Relaxed structures: Fd-3m Ge(111) on Pnma CaH2(001)

3 cells of Ge(111) on 2 of CaH2(001), with [11-2] along [1-10]; the film is strained by +2.2% and −1.9% in the plane and +0.0% along its normal. The learned potential PET-MAD placed the film on the substrate, for up to three pairs of terminations. DFT then relaxed up to 6 Å on each side of the interface, with the rest of the substrate held and the rest of the film rigid, and the same atoms of each slab alone.

The interface (Ca24Ge42H51), relaxed in r2SCAN+rVV10:
117
Lattice="3.5428 5.8846 0 -3.5428 5.8846 0 0 0 57.6" pbc="T T F"
H -0.889 3.159 7.293
H -0.889 9.043 7.293
Ca 0.887 4.405 7.779
H -2.66 6.64 7.751
H 0.883 6.64 7.751
Ca 0.887 10.289 7.779
H -0.886 5.096 8.911
H 2.657 5.096 8.911
Ca -0.887 7.327 9.02
Ca 2.656 7.327 9.02
H 0.883 3.072 9.619
H 0.883 8.957 9.619
H -2.656 6.021 10.531
H 0.887 6.021 10.531
Ca -0.886 4.358 10.987
Ca -0.886 10.242 10.987
H -0.886 2.085 11.228
H -0.886 7.969 11.228
H 0.886 3.787 12.182
H 0.886 9.672 12.182
Ca 0.886 1.533 12.454
Ca 0.886 7.417 12.454
H -0.886 5.726 12.883
H 2.657 5.726 12.883
H -0.886 2.784 13.888
H -0.886 8.668 13.888
Ca -2.657 4.475 14.317
Ca 0.886 4.475 14.317
H -2.657 6.73 14.589
H 0.886 6.73 14.589
H -0.886 5.04 15.564
H 2.657 5.04 15.564
Ca -0.886 7.294 15.836
Ca 2.657 7.294 15.836
H 0.886 3.101 16.265
H 0.886 8.985 16.265
H -2.657 6.043 17.27
H 0.886 6.043 17.27
Ca -0.886 4.352 17.699
Ca -0.886 10.237 17.699
H -0.886 2.097 17.971
H -0.886 7.982 17.971
H 0.886 3.787 18.945
H 0.886 9.672 18.945
Ca 0.886 1.533 19.217
Ca 0.886 7.417 19.217
H -0.886 5.726 19.647
H 2.657 5.726 19.647
H -0.886 2.784 20.651
H -0.886 8.668 20.651
Ca -2.657 4.475 21.08
Ca 0.886 4.475 21.08
H -2.651 6.724 21.343
H 0.878 6.727 21.343
H -0.887 5.054 22.265
H 2.656 5.006 22.376
Ca -0.888 7.312 22.609
Ca 2.656 7.261 22.567
H 0.868 3.07 23.018
H 0.899 8.957 23.035
H -2.557 6.082 24.006
H 0.777 6.087 24.003
Ca -0.882 4.33 24.343
H -0.885 2.153 24.632
Ca -0.889 10.259 24.614
H -0.892 7.971 24.833
H 0.767 3.811 25.679
H 1.012 9.732 25.716
Ca 0.795 1.579 25.892
Ca 0.964 7.489 25.886
H 2.632 6.043 26.028
H -0.816 5.908 26.903
Ge -0.834 9.662 28.061
Ge -0.869 1.883 28.388
Ge -0.833 5.787 28.518
Ge 0.452 3.775 29.146
Ge -3.253 5.728 29.123
Ge 0.364 7.832 29.233
Ge 0.417 3.807 31.612
Ge -3.143 5.746 31.591
Ge 0.406 7.728 31.676
Ge -1.913 3.808 32.44
Ge 1.631 5.755 32.443
Ge -1.94 7.716 32.432
Ge -1.91 3.799 34.892
Ge 1.633 5.761 34.892
Ge -1.91 7.722 34.892
Ge -0.703 1.837 35.707
Ge -0.703 5.76 35.707
Ge -0.703 9.683 35.707
Ge -0.729 1.837 38.159
Ge -0.729 5.761 38.159
Ge -0.729 9.684 38.159
Ge 0.478 3.799 38.975
Ge -3.065 5.76 38.975
Ge 0.478 7.722 38.975
Ge 0.452 3.799 41.427
Ge -3.091 5.761 41.427
Ge 0.452 7.722 41.427
Ge -1.884 3.799 42.243
Ge 1.659 5.76 42.243
Ge -1.884 7.722 42.243
Ge -1.874 3.794 44.692
Ge 1.669 5.756 44.692
Ge -1.874 7.718 44.692
Ge -0.663 1.833 45.51
Ge -0.663 5.756 45.51
Ge -0.663 9.679 45.51
Ge -0.671 1.832 47.956
Ge -0.671 5.755 47.956
Ge -0.671 9.678 47.956
Ge 0.541 3.793 48.732
Ge -3.002 5.754 48.732
Ge 0.541 7.716 48.732
H 0.548 3.791 50.274
H -2.995 5.752 50.274
H 0.548 7.714 50.274

The strained slab of Fd-3m Ge(111) alone (Ge42H3), relaxed in r2SCAN+rVV10:
45
Lattice="3.5428 5.8846 0 -3.5428 5.8846 0 0 0 35.84" pbc="T T F"
Ge -0.829 9.658 6.719
Ge -0.833 1.812 7.599
Ge -0.833 5.736 7.619
Ge 0.529 3.772 7.987
Ge -3.242 5.592 7.999
Ge 0.303 7.841 7.999
Ge 0.383 3.773 10.485
Ge -3.159 5.729 10.49
Ge 0.384 7.702 10.49
Ge -1.939 3.773 11.306
Ge 1.59 5.74 11.3
Ge -1.953 7.691 11.3
Ge -1.942 3.771 13.757
Ge 1.601 5.732 13.757
Ge -1.942 7.694 13.757
Ge -0.735 1.809 14.572
Ge -0.735 5.732 14.572
Ge -0.735 9.655 14.572
Ge -0.761 1.809 17.024
Ge -0.761 5.732 17.024
Ge -0.761 9.656 17.024
Ge 0.446 3.771 17.84
Ge -3.097 5.732 17.84
Ge 0.446 7.694 17.84
Ge 0.42 3.771 20.292
Ge -3.123 5.732 20.292
Ge 0.42 7.694 20.292
Ge -1.916 3.771 21.108
Ge 1.627 5.732 21.108
Ge -1.916 7.694 21.108
Ge -1.905 3.766 23.556
Ge 1.637 5.728 23.556
Ge -1.905 7.689 23.556
Ge -0.695 1.805 24.375
Ge -0.695 5.728 24.375
Ge -0.695 9.651 24.375
Ge -0.702 1.804 26.821
Ge -0.702 5.727 26.821
Ge -0.702 9.65 26.821
Ge 0.509 3.765 27.597
Ge -3.034 5.726 27.597
Ge 0.509 7.688 27.597
H 0.516 3.763 29.139
H -3.026 5.724 29.139
H 0.516 7.686 29.139
